Relaxed crystal structures

CsCuHF5 (Ama2), relaxed in r2SCAN:
{"group": "Ama2", "cell": {"a": 10.779, "b": 8.993, "c": 5.34}, "sites": [["Cs", "4a", 0, 0, 0], ["Cu", "4b", 0.25, 0.338, -0.0057], ["F", "8c", 0.0875, 0.3365, -0.0042], ["F", "4b", 0.25, 0.4316, 0.2792], ["F", "4b", 0.25, 0.2463, 0.7021], ["F", "4b", 0.25, 0.6067, -0.1894], ["H", "4b", 0.25, 0.6618, -0.034]]}

KCuSi2 (Ama2), relaxed in r2SCAN:
{"group": "Ama2", "cell": {"a": 6.918, "b": 20.77, "c": 5.691}, "sites": [["Cu", "4a", 0, 0, 0.13], ["Cu", "4b", 0.25, 0.1105, 0.593], ["Si", "4b", 0.25, 0.0534, -0.0583], ["Si", "4b", 0.25, 0.1699, -0.0432], ["Si", "8c", 0.0679, 0.1103, 0.2428], ["K", "4b", 0.25, 0.9212, 0.6661], ["K", "4b", 0.25, 0.7667, -0.0202]]}

K2LiCuSi4 (Ama2), relaxed in r2SCAN:
{"group": "Ama2", "cell": {"a": 6.7, "b": 22.27, "c": 5.632}, "sites": [["Li", "4a", 0, 0, 0.13], ["Cu", "4b", 0.25, 0.1132, 0.5139], ["Si", "4b", 0.25, 0.0617, -0.126], ["Si", "4b", 0.25, 0.1713, -0.1295], ["Si", "8c", 0.0616, 0.1186, 0.1619], ["K", "4b", 0.25, 0.9164, 0.6579], ["K", "4b", 0.25, 0.7613, -0.1135]]}

K4CuO2I (Ama2), relaxed in r2SCAN:
{"group": "Ama2", "cell": {"a": 7.631, "b": 20.851, "c": 5.614}, "sites": [["K", "4a", 0, 0, 0], ["Cu", "4b", 0.25, 0.0157, 0.5099], ["O", "4b", 0.25, 0.0814, 0.7207], ["O", "4b", 0.25, 0.9524, 0.2991], ["K", "8c", -0.0268, 0.1212, 0.4834], ["K", "4b", 0.25, 0.1779, -0.0452], ["I", "4b", 0.25, 0.7816, 0.9553]]}

K4CuO2I (Cmmm), relaxed in r2SCAN:
{"group": "Cmmm", "cell": {"a": 5.876, "b": 12.718, "c": 5.541}, "sites": [["Cu", "2a", 0, 0, 0], ["I", "2c", 0.5, 0, 0.5], ["O", "4i", 0, 0.142, 0], ["K", "4j", 0, 0.1379, 0.5], ["K", "4i", 0, 0.3428, 0]]}

K3CuSi4 (Ama2), relaxed in r2SCAN:
{"group": "Ama2", "cell": {"a": 7.091, "b": 11.1, "c": 12.02}, "sites": [["Cu", "4a", 0, 0, 0], ["Si", "4b", 0.25, 0.1195, 0.9242], ["Si", "4b", 0.25, 0.3257, 0.9853], ["Si", "8c", 0.0817, 0.1819, 0.0953], ["K", "4b", 0.25, 0.9437, 0.2421], ["K", "4b", 0.25, 0.7975, 0.8582], ["K", "4b", 0.25, 0.0968, 0.628]]}

CsK2CuSi4 (Ama2), relaxed in r2SCAN:
{"group": "Ama2", "cell": {"a": 7.625, "b": 9.965, "c": 12.861}, "sites": [["Cu", "4a", 0, 0, 0], ["Si", "4b", 0.25, 0.1068, 0.9281], ["Si", "4b", 0.25, 0.3425, 0.9507], ["Si", "8c", 0.0932, 0.2104, 0.0767], ["K", "4b", 0.25, 0.9266, 0.201], ["Cs", "4b", 0.25, 0.7298, 0.8737], ["K", "4b", 0.25, 0.0488, 0.6517]]}

RbK2CuSi4 (Ama2), relaxed in r2SCAN:
{"group": "Ama2", "cell": {"a": 7.574, "b": 9.83, "c": 12.716}, "sites": [["Cu", "4a", 0, 0, 0], ["Si", "4b", 0.25, 0.1091, 0.9288], ["Si", "4b", 0.25, 0.348, 0.9522], ["Si", "8c", 0.0919, 0.2132, 0.079], ["K", "4b", 0.25, 0.9285, 0.2032], ["Rb", "4b", 0.25, 0.7334, 0.8804], ["K", "4b", 0.25, 0.0492, 0.6573]]}

Rb3CuSi4 (Ama2), relaxed in r2SCAN:
{"group": "Ama2", "cell": {"a": 7.682, "b": 9.921, "c": 13.322}, "sites": [["Cu", "4a", 0, 0, 0], ["Si", "4b", 0.25, 0.1046, 0.9327], ["Si", "4b", 0.25, 0.3429, 0.9522], ["Si", "8c", 0.0941, 0.2114, 0.0745], ["Rb", "4b", 0.25, 0.929, 0.2066], ["Rb", "4b", 0.25, 0.732, 0.8906], ["Rb", "4b", 0.25, 0.044, 0.661]]}

CsK2CuSi4 (Ama2), relaxed in PBEsol:
{"group": "Ama2", "cell": {"a": 7.183, "b": 11.511, "c": 11.896}, "sites": [["Cu", "4a", 0, 0, 0], ["Si", "4b", 0.25, 0.1073, 0.9239], ["Si", "4b", 0.25, 0.3089, 0.9747], ["Si", "8c", 0.0833, 0.1759, 0.094], ["K", "4b", 0.25, 0.944, 0.2372], ["K", "4b", 0.25, 0.8032, 0.8563], ["Cs", "4b", 0.25, 0.092, 0.6199]]}

CsK2CuSi4 (Ama2), relaxed in PBEsol:
{"group": "Ama2", "cell": {"a": 7.493, "b": 9.881, "c": 12.716}, "sites": [["Cu", "4a", 0, 0, 0], ["Si", "4b", 0.25, 0.1098, 0.9261], ["Si", "4b", 0.25, 0.3476, 0.9528], ["Si", "8c", 0.0901, 0.2108, 0.0786], ["K", "4b", 0.25, 0.9284, 0.2035], ["Cs", "4b", 0.25, 0.7323, 0.8751], ["K", "4b", 0.25, 0.0518, 0.6532]]}

CsK2CuSi4 (Ama2), relaxed in r2SCAN:
{"group": "Ama2", "cell": {"a": 7.324, "b": 11.515, "c": 12.106}, "sites": [["Cu", "4a", 0, 0, 0], ["Si", "4b", 0.25, 0.1034, 0.9259], ["Si", "4b", 0.25, 0.3057, 0.9669], ["Si", "8c", 0.0871, 0.1784, 0.0897], ["K", "4b", 0.25, 0.9425, 0.2303], ["K", "4b", 0.25, 0.7994, 0.8595], ["Cs", "4b", 0.25, 0.0864, 0.6212]]}
